Relaxed surfaces of Sn3Mg2O8 (P63mc)

Miller indices refer to the conventional cell with roughly a = 6.2 Å, c = 9.8 Å. A slab's termination, or an adsorbate's site, needn't be the most stable one. Unless it was free, the lattice is the bulk crystal's, which may come from another functional.

A (10-13) slab (16 Mg, 64 O and 24 Sn atoms), relaxed in r2SCAN with the first 42 atoms held:
104
Lattice="6.2451 0 0 3.1225 18.7161 0 0 0 25.9658" pbc="T T F"
O 6.245 8.354 11.065
Mg 3.123 6.356 11.207
O 3.123 8.415 11.224
Mg 6.245 12.781 11.531
Sn 4.663 9.705 11.581
Sn 7.827 9.705 11.581
Mg 3.123 14.933 11.656
Mg 3.123 2.642 11.98
Sn 4.705 18.26 12.042
Sn 7.785 18.26 12.042
O 3.123 11.007 12.061
O 4.66 16.221 12.116
O 7.83 16.221 12.116
O 1.389 1.622 12.215
O 4.856 1.622 12.215
O 6.245 10.894 12.264
O 1.585 6.106 12.552
O 4.66 6.106 12.552
Sn 6.245 7.329 12.947
O 6.245 13.805 13.312
O 3.123 13.912 13.444
Sn 6.245 15.948 13.372
O 6.245 18.021 13.409
O 3.123 18.252 13.414
O 4.856 8.808 13.464
O 7.634 8.808 13.464
O 3.123 3.666 13.761
Mg 6.245 1.668 13.903
O 6.245 3.726 13.92
Mg 3.123 8.093 14.226
Sn 1.54 5.016 14.277
Sn 4.705 5.016 14.277
Mg 6.245 10.244 14.352
Sn 4.663 13.572 14.738
Sn 7.827 13.572 14.738
Mg 3.123 16.669 14.676
O 6.245 6.318 14.757
O 4.707 11.533 14.812
O 7.783 11.533 14.812
O 4.856 15.65 14.91
O 7.634 15.65 14.91
O 3.123 6.206 14.96
O 4.659 15.717 7.315
O 7.831 15.717 7.315
Sn 6.245 16.909 7.852
O 6.245 4.635 8.208
Mg 3.123 17.2 8.15
O 4.847 18.279 8.181
O 7.643 18.279 8.181
O 3.123 13.059 8.427
O 6.245 13.132 8.385
Mg 6.245 11.305 8.826
Sn 4.685 14.445 8.856
Sn 7.806 14.445 8.856
Mg 3.123 0.835 8.976
O 1.63 2.273 9.402
O 4.615 2.273 9.402
Sn 1.481 4.302 9.527
Sn 4.764 4.302 9.527
Mg 6.245 6.975 9.541
O 6.245 15.591 9.545
O 1.721 6.248 9.7
O 4.524 6.248 9.7
O 3.123 15.545 9.652
O 4.682 10.693 9.783
O 7.808 10.693 9.783
Sn 3.123 12.042 10.204
Sn 6.245 1.835 10.602
O 3.123 18.495 10.69
O 3.123 4.207 10.789
O 4.549 13.408 10.777
O 7.941 13.408 10.777
O 6.245 18.609 10.795
O 6.245 3.895 10.892
O 1.58 1.379 15.218
O 4.665 1.379 15.218
Sn 3.123 2.654 15.637
O 3.123 9.165 16.023
O 3.123 13.389 16.114
O 1.742 4.092 16.213
O 4.503 4.092 16.213
Sn 3.123 11.263 16.198
O 6.245 13.641 16.159
O 6.245 9.365 16.298
Mg 6.245 15.716 16.35
O 3.123 17.68 16.469
Mg 6.245 11.61 16.781
Sn 1.537 0.271 16.863
Sn 4.708 0.271 16.863
Mg 3.123 5.697 16.885
O 6.245 17.613 16.972
Mg 6.245 3.427 17.18
O 1.631 6.873 17.329
O 4.614 6.873 17.329
O 3.123 1.486 17.454
Sn 1.593 8.962 17.608
Sn 4.652 8.962 17.608
O 4.579 11.043 17.584
O 7.911 11.043 17.584
O 6.245 1.355 17.693
Sn 6.245 6.397 18.304
O 6.245 4.556 18.745
O 3.123 8.813 18.837
O 6.245 8.373 18.87

A (10-12) slab (12 Mg, 48 O and 18 Sn atoms), relaxed in r2SCAN with the first 28 atoms held:
78
Lattice="6.2451 0 0 0 14.2842 0 0 0 24.8076" pbc="T T F"
O 3.123 11.263 10.583
O 0 11.393 10.692
O 1.538 3.558 11.29
O 4.707 3.558 11.29
Mg 0 0.048 11.382
Sn 3.123 4.834 11.447
O 1.733 6.384 11.675
O 4.512 6.384 11.675
O 1.733 13.376 11.805
O 4.512 13.376 11.805
Sn 1.54 11.303 12.028
Sn 4.705 11.303 12.028
Mg 3.123 7.962 12.277
O 1.585 9.314 12.485
O 4.66 9.314 12.485
Mg 0 5.825 12.559
O 0 1.39 12.938
O 3.123 1.479 13.083
Sn 1.582 2.814 13.19
Sn 4.663 2.814 13.19
O 3.123 4.183 13.416
O 0 11.325 13.416
O 3.123 11.554 13.377
Mg 3.123 13.739 13.454
O 0 4.111 13.636
Sn 0 9.282 13.77
O 0 7.167 14.115
O 3.123 7.297 14.225
O 3.123 1.12 7.277
O 1.584 7.902 7.854
O 4.661 7.902 7.854
Mg 3.123 4.001 8.126
Sn 0 9.185 8.116
O 1.396 10.592 8.168
O 4.849 10.592 8.168
O 1.451 3.158 8.389
O 4.794 3.158 8.389
Mg 3.123 9.539 8.398
Sn 1.653 1.216 8.633
Sn 4.592 1.216 8.633
Mg 0 12.005 8.745
O 1.477 13.475 8.935
O 4.768 13.475 8.935
O 3.123 5.522 9.411
O 0 5.645 9.512
Mg 0 3.633 9.722
Sn 1.533 6.998 9.653
Sn 4.712 6.998 9.653
O 0 1.374 9.871
O 3.123 1.067 10.069
O 0 8.314 10.055
O 3.123 8.219 10.161
Sn 3.123 13.277 10.152
O 1.556 13.714 14.816
O 4.689 13.714 14.816
Mg 3.123 10.281 14.855
Sn 0 0.735 14.958
O 1.378 2.28 15.282
O 4.867 2.28 15.282
O 1.43 9.338 15.369
O 4.815 9.338 15.369
Mg 0 3.875 15.608
Sn 1.563 7.219 15.572
Sn 4.682 7.219 15.572
O 1.428 5.204 15.932
O 4.817 5.204 15.932
Mg 3.123 1.759 16.319
O 3.123 11.588 16.485
Sn 1.588 12.94 16.648
Sn 4.658 12.94 16.648
Mg 0 9.669 16.716
Sn 3.123 4.889 16.883
O 0 7.65 16.853
O 3.123 6.979 16.984
O 0 11.626 17.037
O 0 14.261 16.973
O 3.123 14.172 17.262
O 3.123 3.182 17.675
